Relaxed structures: amorphous Si19Ge10Te57S14

A learned potential made each cell by melting and quenching, and DFT then relaxed it at 0 K.

A cell of the glass, with its volume free (10 Ge, 14 S, 19 Si and 57 Te atoms), relaxed in r2SCAN+rVV10:
100
Lattice="15.0087 0 0 0 15.0087 0 0 0 15.0087" pbc="T T T"
Si 10.252 4.285 0.027
Si 10.837 10.596 0.033
Ge 4.003 13.634 0.214
Te 4.166 10.88 0.451
Te 6.79 14.054 0.461
Te 6.446 7.002 0.728
Te 0.43 1.541 0.77
S 9.323 2.499 0.791
Te 14.469 4.164 0.829
Te 2.594 7.326 1.101
Si 0.632 8.921 1.219
Si 7.333 3.117 1.389
Te 13.549 7.566 1.506
Te 10.38 6.111 1.742
Ge 6.227 10 2.2
Te 6.199 1.051 2.282
Si 11.577 12.633 2.416
Si 7.988 6.131 2.527
Te 10.823 10.239 2.541
Si 3.113 11.372 2.734
Te 3.025 13.88 2.725
Te 12.613 1.938 2.827
Te 7.241 12.437 2.787
Te 0.655 10.691 2.977
S 10.169 14.142 3.021
S 7.405 4.218 3.234
S 13.205 13.183 3.692
Te 1.555 5.835 3.999
Ge 14.153 6.931 3.986
Si 11.917 14.859 4.004
Te 4.479 9.98 4.319
Te 14.902 1.899 4.387
Te 8.16 7.761 4.439
S 4.863 2.471 4.942
Te 12.343 5.211 4.854
Te 14.019 9.003 5.551
S 5.157 13.995 5.696
Te 7.612 11.313 5.84
S 8.417 0.002 6.023
S 11.804 0.306 6.093
Ge 14.168 3.779 6.071
Te 1.639 12.924 6.232
Si 4.531 0.912 6.38
Si 6.054 3.382 6.509
Te 10.329 11.706 6.537
Ge 7.619 6.311 6.6
Te 8.532 3.838 6.67
Te 1.052 5.484 6.698
Te 5.085 5.678 6.695
Si 6.982 13.614 6.78
Te 2.028 0.715 6.881
Si 10.187 14.195 6.918
Te 12.395 7.626 7.422
Te 14.371 11.928 7.589
S 5.742 1.777 7.934
Te 13.493 2.4 8.183
Te 7.875 8.304 8.35
Ge 3.45 12.981 8.494
Te 3.982 10.321 8.831
Te 2.628 3.343 8.882
Te 10.419 0.124 9.27
Te 6.725 13.576 9.25
Ge 14.11 14.128 9.362
Te 12.995 9.401 9.479
Ge 6.619 10.923 9.724
Si 0.201 3.26 9.776
Te 0.707 8.816 9.826
S 14.559 5.293 9.885
Te 1.255 12.7 10.253
Te 3.389 5.95 10.446
Te 10.999 6.326 10.402
Si 8.523 6.979 10.407
Te 9.542 11.14 10.447
Te 10.757 3.551 10.466
Te 3.852 1.476 10.627
Te 6.995 4.985 10.589
Si 0.967 6.546 10.89
Ge 10.708 13.398 11.192
Ge 3.521 10.62 11.546
Te 13.193 12.74 11.464
Te 14.784 1.735 11.712
Si 8.723 3.713 11.941
S 7.979 8.215 12.094
Te 5.941 11.556 12.226
Te 7.727 1.414 12.274
Si 2.136 1.079 12.391
Te 4.111 7.966 12.389
Si 9.458 9.717 12.538
Te 2.251 13.601 12.78
S 0.637 6.224 12.977
Te 9.909 14.924 13.2
Te 11.663 8.849 13.416
S 9.04 5.141 13.514
Si 1.929 7.765 13.704
Te 12.49 3.969 13.916
Te 0.627 9.92 13.896
S 8.822 10.812 14.275
Te 2.824 2.156 14.549
Te 5.771 4.391 14.872
Te 12.225 12.737 14.984

A cell of the glass, with its volume free (10 Ge, 14 S, 19 Si and 57 Te atoms), relaxed in r2SCAN+rVV10:
100
Lattice="15.0241 0 0 0 15.0241 0 0 0 15.0241" pbc="T T T"
Si 8.693 13.425 0.049
S 6.59 13.752 0.102
Te 9.553 3.435 0.31
Si 8.651 5.864 0.342
Te 2.832 7.701 0.301
Te 14.11 8.935 0.304
Te 13.018 3.931 0.499
Si 0.507 6.893 0.754
Te 12.158 11.841 0.767
Si 11.19 14.101 1.178
Si 12.044 7.818 1.257
Si 14.694 0.451 1.495
Te 3.426 11.579 1.739
Te 0.659 13.169 1.911
S 0.871 2.147 2.033
Ge 5.759 2.415 1.965
Si 12.971 5.835 2.121
S 9.295 13.619 2.098
Te 4.194 4.526 2.168
Te 4.336 0.172 2.29
Te 7.705 6.548 2.559
Te 5.488 9.864 2.649
Te 12.473 0.561 2.744
S 15.014 6.222 2.725
Te 11.167 9.104 3.238
Si 2.413 1.389 3.349
Te 11.388 4.836 3.758
Te 7.502 2.372 3.887
Ge 9.881 6.946 3.923
Si 2.483 10.708 3.92
Si 3.502 3.253 4.226
Te 3.007 8.261 4.216
Te 0.004 10.92 4.303
Si 5.489 11.155 4.845
S 6.767 12.857 4.852
Te 1.358 0.116 5.238
Si 5.514 2.726 5.405
S 13.49 2.661 5.357
S 3.527 11.769 5.475
Te 1.773 4.361 5.66
Te 0.503 8.48 5.697
Si 0.404 2.266 6.199
Te 9.014 7.255 6.331
S 6.445 9.931 6.318
Te 10.001 11.437 6.464
Si 7.522 11.783 6.564
Te 12.283 14.636 6.663
Te 9.875 3.13 6.812
S 6.068 4.293 6.786
Si 12.167 2.108 6.972
Te 4.891 0.932 7.104
Te 13.156 5.859 7.111
Ge 10.628 5.6 7.536
Te 12.991 9.938 7.876
Te 8.328 14.991 8.031
Ge 10.439 13.463 8.09
S 0.332 1.932 8.298
Si 5.133 3.098 8.3
Te 2.208 9.148 8.355
Te 1.101 12.959 8.405
Te 6.774 12.817 8.715
S 3.291 3.955 8.95
Ge 13.298 2.6 9.042
Ge 0.132 10.668 9.145
Te 1.173 6.76 9.402
Ge 13.348 6.923 9.611
Te 9.198 8.796 9.831
Te 5.444 6.861 9.872
Ge 11.418 10.147 9.992
Te 10.064 6.193 10.082
S 6.162 3.183 10.197
Te 2.586 0.993 10.502
Si 4.567 4.599 10.548
Te 3.89 10.558 10.52
Te 10.751 12.572 10.543
Te 12.304 0.699 10.563
Te 10.016 2.26 10.769
Te 13.74 4.436 10.861
Te 0.671 14.06 10.932
Te 14.851 10.947 11.75
S 6.241 0.014 11.77
Ge 4.535 8.377 11.759
Te 12.697 9.252 12.074
Te 7.085 11.365 12.196
Si 4.166 0.246 12.285
Te 2.141 7.468 12.54
Te 3.266 4.524 12.747
Te 11.153 3.81 12.752
Si 5.983 13.384 13.112
S 3.838 13.341 13.17
Te 6.243 8.542 13.734
Te 10.319 0.047 14.02
Te 6.489 5.698 14.025
Te 14.261 0.315 14.065
Te 3.85 1.99 14.069
Te 0.121 5.023 14.102
Te 9.165 11.139 14.116
Te 10.432 7.39 14.373
Ge 14.454 12.635 14.523
Te 6.845 2.451 14.601

A cell of the glass, with its volume free (10 Ge, 14 S, 19 Si and 57 Te atoms), relaxed in r2SCAN+rVV10:
100
Lattice="15.0682 0 0 0 15.0682 0 0 0 15.0682" pbc="T T T"
Si 8.402 1.374 0.192
Te 9.771 7.467 0.182
Si 7.786 9 0.339
Te 6.649 14.643 0.256
Si 1.215 14.453 0.422
Te 0.219 5.471 0.678
S 14.493 0.478 0.848
Te 10.7 0.683 0.889
Te 13.062 10.468 0.933
Te 7.747 3.751 1.129
Te 12.887 4.09 1.15
Te 1.788 8.31 1.081
S 2.951 0.369 1.215
Ge 4.178 9.458 1.25
Te 5.995 7.498 1.305
Te 3.632 4.31 1.481
Te 8.304 11.082 1.617
Te 1.502 12.214 1.555
Te 12.99 7.942 2.182
Si 10.516 7.86 2.6
Si 5.668 3.564 2.683
Si 2.994 13.885 2.715
Te 5.274 12.893 3.195
Si 10.287 0.188 3.34
Te 1.699 3.56 3.586
Ge 9.419 9.831 3.595
Te 5.581 1.283 3.727
Te 4.14 10.461 3.726
S 9.234 13.446 3.739
Te 9.836 5.815 4.007
S 9.27 1.906 4.139
Te 2.422 7.421 4.216
Te 13.239 11.742 4.2
Te 12.504 0.285 4.48
Te 6.043 5.356 4.509
Ge 10.646 11.794 4.587
Ge 3.218 1.745 4.736
Te 1.928 14.571 4.915
Te 12.367 4.301 5.145
Te 14.961 7.038 5.327
Si 11.001 2.115 5.427
Te 7.705 9.061 5.355
Te 14.692 2.536 5.533
Ge 3.538 5.693 5.972
Ge 9.327 7.173 6.285
Te 6.676 3.846 6.722
Si 13.16 11.955 6.719
Te 11.711 8.136 6.847
Te 4.274 8.118 6.887
Te 3.785 2.837 7.091
Te 10.702 12.208 7.157
Te 6.642 14.151 7.212
Ge 1.084 3.23 7.548
Te 1.209 5.87 7.504
S 14.434 13.526 7.492
S 2.347 11.448 7.63
Te 10.096 1.546 7.673
S 14.191 10.306 7.67
Te 6.011 11.683 8.272
Si 0.389 11.866 8.36
Te 9.276 5.464 8.496
Te 12.743 1.478 8.691
Si 11.308 6.896 9.016
Si 3.675 12.271 9.101
Te 5.758 7.968 9.228
Ge 5.745 0.058 9.442
Te 3.161 14.736 9.412
Te 6.849 2.424 9.65
Te 13.427 5.675 9.683
Te 0.551 2.252 9.806
Te 1.285 8.401 10
Si 12.452 3.403 10.27
Te 3.152 4.73 10.287
S 0.349 12.152 10.472
Ge 3.633 7.322 10.582
Te 10.276 8.348 10.818
Te 10.072 3.868 10.887
S 3.702 11.2 10.976
Si 5.403 3.86 11.173
Si 1.664 10.599 11.166
Te 12.36 10.095 11.421
Te 6.701 13.776 11.475
Te 6.926 5.628 12.065
Si 13.084 2.77 12.455
S 12.741 0.646 12.783
Si 6.691 0.651 13.049
Te 4.689 2.301 13.083
Te 3.816 7.574 13.148
S 8.532 1.752 13.155
S 0.029 2.812 13.211
Te 6.952 9.918 13.207
S 1.104 10.452 13.213
Te 14.626 6.773 13.326
S 1.104 14.506 13.352
Si 1.494 8.376 13.654
Si 14.596 0.826 13.806
Te 11.576 4.354 13.753
Te 11.422 10.911 13.856
Ge 5.714 4.855 14.439
Te 4.95 11.28 14.557

A cell of the glass, with its volume free (10 Ge, 14 S, 19 Si and 57 Te atoms), relaxed in r2SCAN+rVV10:
100
Lattice="14.9951 0 0 0 14.9951 0 0 0 14.9951" pbc="T T T"
Te 12.958 3.063 0.225
Te 10.142 5.614 0.441
Si 7.435 8.62 0.451
Te 0.15 14.909 0.504
Te 8.058 11.07 0.648
Ge 4.155 1.861 0.944
Te 14.35 12.245 0.947
Te 4.566 14.293 1.018
Te 1.707 2.789 1.1
Te 10.914 14.483 1.377
Te 1.998 11.678 1.894
S 10.721 8.866 2.095
Si 9.539 7.112 2.355
S 7.478 7.651 2.385
Te 0.343 8.951 2.405
Te 5.651 2.835 2.854
Ge 12.398 3.1 2.883
Te 6.476 11.338 2.91
Te 9.512 1.803 3.013
Te 13.421 6.826 3.049
Te 8.006 14.343 2.985
Te 4.353 8.485 3.46
Te 13.276 0.461 3.596
Te 2.743 6.194 3.913
Te 11.962 11.761 4.014
Te 14.491 4.421 4.076
Te 5.854 0.548 4.333
Ge 10.662 9.53 4.275
Te 2.522 0.663 4.487
Te 10.046 5.865 4.452
Te 0.497 12.433 4.545
Ge 0.894 9.844 4.808
Ge 11.065 1.052 5.047
Si 11.948 7.584 5.113
Te 8.362 10.319 5.261
Si 3.233 9.589 5.41
Te 0.049 1.486 5.653
Te 6.475 6.027 5.825
Te 4.422 11.834 5.817
Si 2.461 13.459 5.774
Si 3.956 6.059 6.111
Te 14.024 9.234 6.434
Si 11.424 12.319 6.43
Te 9.72 14.261 6.518
Te 12.22 2.507 6.859
Te 12.038 6.386 7.322
S 7.38 2.489 7.361
Te 14.804 6.547 7.43
Te 3.635 3.969 7.511
Te 3.293 8.121 7.477
Te 10.324 10.287 7.465
Si 6.153 4.262 7.578
Te 13.339 13.267 7.683
Te 1.985 14.124 8.194
Ge 11.617 0.274 8.451
Te 14.672 3.755 8.638
Te 4.608 14.765 8.625
Te 7.553 12.078 8.962
Si 7.774 2.888 9.423
S 7.785 8.292 9.404
S 6.801 4.765 9.573
Te 12.794 9.648 9.762
S 9.799 2.847 10.088
Te 3.706 10.698 10.196
Ge 5.323 12.751 10.213
Si 8.437 10.144 10.334
Te 0.907 11.233 10.325
S 6.985 1.387 10.738
Te 13.048 4.676 10.674
Te 1.439 7.24 10.813
Si 14.826 9.094 11.239
Te 13.77 0.243 11.321
Si 7.212 7.937 11.429
S 9.884 14.509 11.385
Si 8.977 1.439 11.52
Te 10.692 10.158 11.553
S 5.229 7.163 11.69
Te 1.635 3.518 11.843
Si 0.034 5.5 11.947
Te 2.568 0.016 12.129
S 8.796 6.728 12.187
S 7.313 9.948 12.176
Te 6.137 13.385 12.621
Ge 11.678 14.752 12.755
Si 0.369 14.267 13.057
Ge 0.174 11.826 13.21
Te 14.253 9.195 13.697
Si 3.902 13.567 13.691
Si 5.133 6.903 13.834
Te 8.818 2.337 13.865
S 4.609 2.798 13.929
Si 2.757 3.871 14.041
Te 13.782 6.313 13.95
Te 2.716 11.274 14.012
Si 8.27 6.731 14.245
Te 11.668 12.586 14.23
Ge 11.132 1.377 14.541
S 6.543 5.477 14.527
Te 2.869 6.317 14.686
S 5.392 8.796 14.809

A cell of the glass, with its volume free (10 Ge, 14 S, 19 Si and 57 Te atoms), relaxed in r2SCAN+rVV10:
100
Lattice="14.9573 0 0 0 14.9573 0 0 0 14.9573" pbc="T T T"
Si 12.089 7.142 0.111
S 3.591 8.442 0.484
Te 2.254 1.995 0.587
Te 13.027 9.407 0.696
Si 2.049 4.498 0.849
Te 9.313 11.71 0.882
Te 6.563 2.863 1.084
Si 11.158 13.352 1.332
S 3.922 5.307 1.538
Te 1.215 12.797 1.5
S 11.627 5.668 1.596
Te 10.102 0.659 1.862
Si 13.212 4.256 1.894
Si 13.896 13.723 1.941
Te 5.051 14.165 1.978
Ge 4.41 1.782 2.082
Te 7.17 6.993 2.334
Te 0.402 5.401 2.563
S 13.993 0.668 2.945
S 12.373 12.656 2.982
Te 5.997 9.35 3.132
S 1.844 9.738 3.348
Si 11.981 1.267 3.429
S 12.365 3.363 3.719
Si 1.995 11.869 3.714
Te 9.297 4.209 3.915
S 9.045 12.714 4.245
Te 4.297 12.777 4.302
Te 4.083 2.92 4.403
Te 6.748 5.232 4.468
Te 10.504 7.046 4.491
Te 11.308 9.797 4.53
Te 7.201 0.875 4.982
Te 1.648 1.747 4.981
Te 3.404 6.693 5.153
Si 2.042 8.813 5.285
Si 9.226 10.879 5.366
Te 0.363 12.625 5.475
Te 7.057 9.643 5.633
Si 8.939 14.257 5.711
Ge 0.397 4.083 5.802
Te 11.186 0.73 5.878
Te 14.676 8.268 6.034
Ge 9.39 2.876 6.372
S 3.215 10.118 6.526
Si 10.329 6.536 6.942
Si 2.191 5.31 7.014
Si 1.91 11.673 7.223
Te 12.201 11.896 7.261
Te 5.686 1.496 7.468
Te 11.421 4.38 7.542
Si 9.728 11.615 7.517
S 8.674 13.498 7.712
Te 14.232 2.609 7.784
Te 7.915 6.487 7.753
Te 1.461 0.932 7.89
S 11.497 8.078 7.908
Te 3.701 13.298 8.001
Te 0.683 6.924 8.26
Ge 8.057 1.766 8.629
S 8.957 10.434 9.149
Te 0.47 10.812 9.07
Te 3.645 5.148 9.169
Si 10.371 8.854 9.517
Te 12.744 13.313 9.644
Te 3.883 2.41 9.738
Te 4.495 8.827 9.708
Te 11.211 0.589 10.002
Te 7.336 3.842 10.206
Te 8.783 7.038 10.404
Ge 2.584 10.424 10.512
Ge 3.601 12.716 10.563
Ge 7.333 0.421 10.692
Te 6.251 12.852 10.7
Te 0.42 0.497 10.772
Ge 9.946 4.41 10.762
Te 13.275 3.902 10.976
Te 12.265 9.352 11.07
Te 0.851 3.102 11.696
Te 9.528 0.038 12.132
Ge 5.256 8.643 12.206
Te 5.908 1.985 12.323
Te 10.98 11.356 12.423
Te 2.329 14.113 12.38
Te 1.324 9.525 12.586
Te 7.474 9.857 12.718
Te 5.584 6.169 12.999
Si 12.46 4.378 13.33
Ge 6.743 12.366 13.348
Te 9.944 4.264 13.447
S 13.362 6.319 13.595
Si 3.58 9.588 13.644
S 1.917 5.582 13.95
Te 4.201 11.946 14.241
Te 9.754 7.784 14.33
Te 12.964 13.628 14.544
Te 6.872 0.483 14.618
Si 10.813 10.068 14.589
Si 3.746 6.435 14.692
Te 13.454 2.674 14.932

A cell of the glass, with its volume free (10 Ge, 14 S, 19 Si and 57 Te atoms), relaxed in r2SCAN+rVV10:
100
Lattice="14.9128 0 0 0 14.9128 0 0 0 14.9128" pbc="T T T"
Te 10.379 1.024 0.084
Te 11.164 8.91 0.172
Ge 9.754 5.159 0.526
Te 13.607 5.542 0.523
Te 4.6 3.757 0.557
Te 6.271 9.354 0.58
Te 8.673 12.594 0.672
Si 0.556 13.761 0.707
S 14.035 0.434 0.843
Ge 0.075 8.033 0.93
Te 6.337 14.026 1.245
Te 2.678 0.061 1.288
Te 2.452 10.616 1.32
Te 11.788 12.254 1.396
Si 12.069 14.715 1.524
Ge 10.217 3.056 1.741
Si 6.544 7.043 1.66
Ge 3.158 5.444 1.926
Te 0.011 11.772 2.162
Te 8.075 10.587 2.435
Te 8.824 6.511 2.574
Te 8.251 2.807 3.448
Te 12.257 3.068 3.362
Te 1.176 4.977 3.531
Te 4.788 6.782 3.467
Si 11.605 0.672 3.667
Te 12.802 9.174 3.651
Te 1.892 0.182 3.961
Te 9.128 0.244 4.124
Te 4.256 11.473 4.299
Te 4.749 3.097 4.607
Te 12.101 6.723 4.654
Te 10.354 11.964 4.722
Te 4.392 0.392 5.003
S 1.657 8.776 5.038
S 13.045 14.819 5.065
S 8.585 8.969 5.503
Ge 2.45 3.887 5.593
Si 13.206 9.964 6.027
Ge 3.373 9.811 6.079
Te 6.239 12.183 6.096
Si 12.07 13.208 6.063
S 13.807 11.978 6.445
Te 8.637 5.115 6.49
Si 0.129 8.582 6.539
Te 0.844 2.011 6.561
Te 14.138 6.221 6.574
Si 9.89 10.306 6.591
Si 7.039 9.905 6.685
Te 5.285 8.135 6.846
S 11.65 9.394 7.367
S 7.918 1.346 7.612
Te 2.96 5.472 7.579
S 10.665 13.755 7.568
Te 2.326 13.172 7.73
Te 11.513 2.627 7.984
Si 9.026 3.145 7.997
Si 2.648 10.717 8.171
Te 9.543 6.73 8.545
Te 8.425 10.879 8.555
S 4.285 1.848 8.785
Te 0.799 9.15 8.891
Si 11.261 0.332 9.02
Te 0.4 2.937 9.142
Ge 2.936 3.584 9.433
Si 7.757 1.496 9.761
Te 4.538 10.283 9.801
S 5.815 13.764 9.874
S 8.312 3.553 9.979
Te 7.22 7.113 10.024
Te 13.482 14.583 9.984
Si 5.521 0.92 10.299
Te 12.634 11.948 10.287
Te 1.859 13.657 10.383
Te 9.509 0.015 10.846
Te 11.09 8.888 10.913
Ge 4.162 12.615 10.888
Te 3.977 5.18 11.323
Te 11.538 5.931 11.648
S 0.255 5.902 11.889
Te 1.755 9.585 12.288
Te 12.371 3.213 12.373
Ge 8.244 7.739 12.387
Te 4.591 1.434 12.574
Te 8.111 10.626 12.719
Si 2.009 5.235 12.904
Si 10.567 10.217 12.937
Te 11.926 12.371 12.99
Te 5.49 7.547 13.08
Si 14.326 4.433 13.209
Te 4.592 12.375 13.432
Te 8.025 4.506 13.613
Te 14.219 9.266 13.592
S 0.79 13.036 13.606
S 1.244 3.403 13.72
Si 2.277 11.476 13.845
Te 6.848 0.972 14.162
Ge 11.463 6.482 14.203
Si 6.078 5.643 14.723
Te 2.414 7.015 14.806
